Relaxed structures from a DFT study of one Nb atom on free-standing graphene with a single C vacancy

They can include metastable forms and reference structures, such as a clean host or a free molecule. Learned potentials proposed many of the starting structures, and made any amorphous part.

A slab (C71Nb, net moment 3 μB), relaxed in r2SCAN+rVV10:
72
Lattice="14.7285 0 0 -7.3642 12.7552 0 0 0 14" pbc="T T F"
C 9.813 4.25 6.049
C -2.46 5.673 6.009
C -0.002 5.673 6.048
C 9.815 5.667 6.016
C -1.23 6.38 6.001
C 1.227 6.38 6.037
C 8.587 6.375 6.044
C 11.042 6.376 5.996
C -3.682 7.79 6.012
C -1.228 7.796 5.988
C 1.227 7.797 6.023
C -2.456 8.502 6.009
C -0.001 8.504 6.007
C 0 9.921 6.034
C 7.364 0.001 6.087
C 7.361 1.417 6.092
C 6.133 2.126 6.112
C 8.588 2.126 6.096
C 6.134 3.542 6.09
C 8.587 3.542 6.065
C 11.041 3.544 6.111
C 4.907 4.249 6.101
C 7.36 4.25 6.057
C 2.459 4.261 6.15
C 12.262 4.262 6.087
C 2.455 5.673 6.069
C 4.907 5.667 6.073
C 7.361 5.666 6.056
C 3.682 6.379 6.065
C 6.134 6.375 6.079
C 3.68 7.794 6.086
C 6.134 7.79 6.147
C 8.589 7.79 6.104
C 2.453 8.504 6.071
C 9.821 8.491 6.089
C -2.454 9.919 6.065
C 2.453 9.921 6.124
C -1.227 10.629 6.056
C 1.226 10.629 6.083
C -1.225 12.046 6.093
C 1.225 12.046 6.105
C 4.917 0 6.173
C 9.811 0.001 6.183
C 4.908 1.418 6.185
C 9.813 1.419 6.166
C 11.042 2.127 6.222
C 3.681 3.543 6.172
C -1.243 3.565 6.198
C 1.233 3.565 6.244
C -0.003 4.263 6.16
C 4.906 8.497 6.163
C 7.362 8.499 6.208
C -4.9 9.899 6.208
C -3.675 10.623 6.181
C 3.677 2.124 6.262
C 4.9 9.907 6.294
C 3.674 10.625 6.254
C -3.663 12.041 6.269
C 3.666 12.046 6.309
C 2.457 1.421 6.45
C 12.259 1.428 6.429
C -1.254 2.175 6.445
C 7.365 9.901 6.418
C -6.11 10.583 6.447
C 1.231 2.167 6.481
C 6.116 10.601 6.516
C -4.878 12.741 6.498
C 4.877 12.751 6.529
C -0.02 1.563 6.747
C -6.03 11.957 6.754
C 6.034 11.982 6.826
Nb 0.064 0.048 8.012

A slab (C71Nb, net moment 3 μB), relaxed in r2SCAN+rVV10:
72
Lattice="14.7285 0 0 -7.3642 12.7552 0 0 0 14" pbc="T T F"
C 7.36 0.002 5.992
C 7.361 1.42 6.009
C 6.134 2.13 6.03
C 8.588 2.13 6.048
C 6.135 3.545 6.042
C 3.678 6.375 6.05
C -1.23 7.793 6.039
C 1.223 7.792 6.017
C -0.004 8.502 6.008
C 2.45 8.5 6.03
C -0.004 9.919 5.989
C 2.448 9.918 6.045
C -1.23 10.629 6.01
C 1.221 10.629 6
C -1.226 12.047 6.008
C 1.219 12.047 6.008
C 4.918 0.003 6.081
C 9.801 0.003 6.088
C 4.91 1.42 6.089
C 9.813 1.42 6.114
C 3.682 3.545 6.124
C 8.587 3.545 6.065
C 2.455 4.256 6.142
C 4.908 4.253 6.06
C 7.361 4.254 6.052
C 9.814 4.253 6.103
C -2.458 5.669 6.114
C -0.003 5.668 6.12
C 2.452 5.669 6.069
C 4.907 5.67 6.058
C 7.361 5.67 6.088
C 9.815 5.669 6.102
C -1.231 6.377 6.087
C 1.223 6.377 6.061
C 6.135 6.379 6.094
C 8.587 6.379 6.119
C 11.043 6.375 6.099
C -3.683 7.791 6.106
C 3.676 7.79 6.059
C -2.457 8.501 6.067
C 4.901 8.493 6.143
C -2.455 9.919 6.073
C 3.682 2.128 6.188
C 11.04 2.127 6.229
C 11.04 3.545 6.175
C -0.003 4.259 6.247
C 12.266 4.256 6.191
C 6.134 7.794 6.168
C 8.588 7.794 6.195
C 9.82 8.495 6.187
C 4.891 9.903 6.239
C -3.676 10.625 6.188
C 3.668 10.624 6.157
C -3.661 12.048 6.206
C 3.653 12.047 6.199
C -1.237 3.555 6.31
C 1.232 3.556 6.277
C 7.36 8.506 6.266
C -4.899 9.905 6.282
C 2.505 0 6.442
C 2.47 1.425 6.403
C 12.255 1.422 6.433
C 4.851 12.75 6.446
C -1.241 2.153 6.53
C 1.241 2.157 6.501
C 7.358 9.914 6.454
C -6.113 10.609 6.507
C 6.1 10.603 6.479
C 5.998 11.988 6.746
C 0.006 1.537 6.82
C -6.008 12 6.756
Nb 7.35 12.678 8.011
